Relaxed surfaces of KPrMo2O8 (I-4)

Miller indices refer to the conventional cell with roughly a = 5.4 Å, c = 12.1 Å. A slab's termination, or an adsorbate's site, needn't be the most stable one. Unless it was free, the lattice is the bulk crystal's, which may come from another functional.

A (112) slab (4 K, 8 Mo, 32 O and 4 Pr atoms), relaxed in r2SCAN with the first 21 atoms held:
48
Lattice="7.0836 0 0 0 7.6533 0 0 0 28.685" pbc="T T F"
O 6.628 3.397 12.138
O 3.919 2.444 12.552
K 5.016 0 12.746
Pr 1.475 1.913 12.746
Mo 5.016 3.827 12.746
Mo 1.475 5.74 12.746
O 2.41 7.227 12.983
O 2.08 4.253 13.498
O 6.985 6.046 13.502
O 6.524 1.608 14.221
O 5.135 4.257 14.465
O 2.316 1.382 15.049
O 4.561 7.223 15.358
O 1.852 6.271 15.773
Mo 2.949 0 15.966
Mo 6.491 1.913 15.966
K 2.949 3.827 15.966
Pr 6.491 5.74 15.966
O 0.343 3.4 16.204
O 0.013 0.427 16.718
O 4.918 2.219 16.723
O 2.846 1.849 7.83
O 6.666 1.205 8.59
O 1.644 6.922 8.811
K 6.995 3.727 9.264
O 5.946 6.202 9.291
Mo 3.362 2.079 9.43
O 4.322 3.613 9.427
Mo 0.092 7.498 9.5
Pr 3.604 5.919 9.72
O 4.101 0.568 10.097
O 1.922 2.435 10.413
O 1.498 5.392 11.009
O 0.239 0.341 11.223
O 4.375 5.233 11.856
O 4.538 5.468 17.441
O 3.04 0.443 17.68
O 0.175 5.219 18.267
O 2.395 3.126 18.729
Pr 4.451 1.983 19.022
O 6.753 2.394 18.975
Mo 0.786 3.808 19.201
Mo 4.307 5.764 19.19
K 0.723 7.589 19.353
O 2.625 5.873 19.54
O 5.059 7.347 19.696
O 4.858 4.28 19.985
O 0.789 4.138 20.863

A (100) slab (4 K, 8 Mo, 32 O and 4 Pr atoms), relaxed in r2SCAN:
48
Lattice="5.4117 0 0 0 11.9222 0 0 0 26.2407" pbc="T T F"
O 4.716 0.991 7.959
O 3.387 3.868 8.016
O 1.921 1.358 8.246
O 1.216 10.653 8.333
K 5.262 5.639 8.76
Mo 0.179 0.055 9.068
Mo 2.556 2.769 9.066
Pr 2.692 9.302 9.435
O 1.154 3.685 9.734
O 4.262 10.884 9.759
O 2.132 7.03 10.157
O 4.768 8.114 10.34
O 3.547 2.316 10.505
O 0.641 0.953 10.559
O 4.067 5.062 11.048
O 1.336 10.027 11.13
Mo 2.731 6.074 11.573
Pr 0.027 3.01 11.734
Mo 5.394 9.02 11.738
K 2.843 0.154 11.869
O 1.472 5.039 12.252
O 4.072 9.867 12.539
O 3.36 7.153 12.823
O 0.795 8.046 12.944
O 1.911 2.085 13.297
O 4.758 1.192 13.418
O 4.046 3.906 13.702
O 1.234 11 13.989
K 5.275 6.115 14.372
Mo 2.724 3.059 14.503
Pr 2.679 8.971 14.507
Mo 5.387 0.113 14.668
O 1.37 4.066 15.111
O 4.051 11.024 15.192
O 2.065 6.914 15.681
O 4.571 8.277 15.735
O 3.35 2.153 15.901
O 0.574 1.069 16.084
O 3.856 4.923 16.481
O 1.551 9.646 16.506
Pr 0.013 3.341 16.806
Mo 2.527 6.016 17.172
Mo 0.149 8.73 17.174
K 2.856 11.6 17.48
O 1.49 4.692 17.908
O 0.785 7.319 17.995
O 4.731 9.829 18.225
O 3.401 6.952 18.281

A (101) slab (3 K, 6 Mo, 24 O and 3 Pr atoms), relaxed in r2SCAN with the first 21 atoms held:
36
Lattice="5.4117 0 0 -2.7059 6.5465 0 0 0 32.2357" pbc="T T F"
O -1.424 3.652 11.97
O 2.032 5.775 12.266
O 1.871 0.167 12.708
Mo 2.706 4.31 13.008
O 1.424 3.095 13.197
O 3.973 1.656 13.858
Mo 2.706 0.477 14.24
O 3.379 4.716 14.6
O 0.835 5.666 15.016
O 1.439 0.966 15.379
K 0 3.191 15.472
Pr 2.706 5.905 16.704
O 3.987 1.415 16.898
O 2.032 3.539 17.194
O -0.835 4.477 17.636
Mo 2.706 2.073 17.936
O 1.424 0.858 18.124
O 1.267 5.966 18.786
Mo 0 4.787 19.168
O 3.379 2.479 19.528
O 0.835 3.429 19.944
O 2.187 1.026 7.898
O 3.423 3.554 8.491
K 0.251 5.034 8.966
Mo 2.709 2.103 9.136
O 3.871 1.131 10.119
O 1.275 2.573 10.15
Pr -0.036 1.59 11.823
O -1.285 5.294 20.294
K 0.001 0.94 20.445
Pr 2.693 3.72 21.502
O 1.229 5.519 21.854
O 2.258 1.402 22.207
Mo -0.071 6.281 22.863
O -1.425 5.121 22.989
O 0.569 6.492 24.41

A (114) slab (5 K, 10 Mo, 40 O and 5 Pr atoms), relaxed in r2SCAN with the first 29 atoms held:
60
Lattice="7.6533 0 0 3.8267 9.7009 0 0 0 29.4377" pbc="T T F"
O 8.08 1.126 12.302
O 7.223 6.223 12.252
O 5.209 2.692 12.396
O 9.872 7.614 12.483
O 3.4 0.644 12.677
Mo 3.827 3.663 12.943
K 7.653 3.663 12.943
O 4.257 5.385 12.904
Pr 5.74 7.004 14.119
Mo 9.567 7.004 14.119
O 6.271 0.352 14.219
O 9.261 5.269 14.31
O 3.397 3.204 14.603
O 8.08 7.808 14.653
O 5.209 9.374 14.748
O 6.046 4.595 14.834
O 3.4 7.325 15.029
K 3.827 0.644 15.294
Mo 7.653 0.644 15.294
O 8.083 2.366 15.256
Pr 1.913 3.985 16.47
Mo 5.74 3.985 16.47
O 6.271 7.034 16.571
O 5.434 2.25 16.661
O 7.223 0.185 16.955
O 4.253 4.789 17.005
O 9.036 6.355 17.099
O 2.219 1.576 17.186
O 7.227 4.307 17.38
O 5.689 2.09 7.122
Mo 5.812 2.633 8.721
O 7.411 3.435 8.929
O 4.315 3.629 9.091
Pr 2.022 3.357 9.542
O 6.516 6.416 9.538
O 5.871 1.217 9.782
O 2.099 0.999 10.082
O 9.18 5.613 10.103
K 4.054 6.527 10.377
O 8.2 8.428 10.538
Mo 7.808 6.699 10.629
Mo 1.904 0.354 11.73
O 2.461 3.377 11.806
O 5.363 8.335 11.804
Pr 5.645 0.274 11.93
Mo 7.662 7.314 17.698
O 8.352 8.984 17.77
K 3.843 7.281 17.868
O 5.658 8.918 18.672
Mo 1.911 0.929 18.821
Pr 5.679 1.137 18.765
O 2.262 3.793 18.806
O 7.361 6.718 19.275
O 7.963 1.458 19.509
O 5.261 3.272 19.508
O 3.393 1.242 19.755
Mo 3.651 4.085 19.961
O 3.944 5.782 19.994
K 7.678 4.27 20.271
O 3.088 3.676 21.521
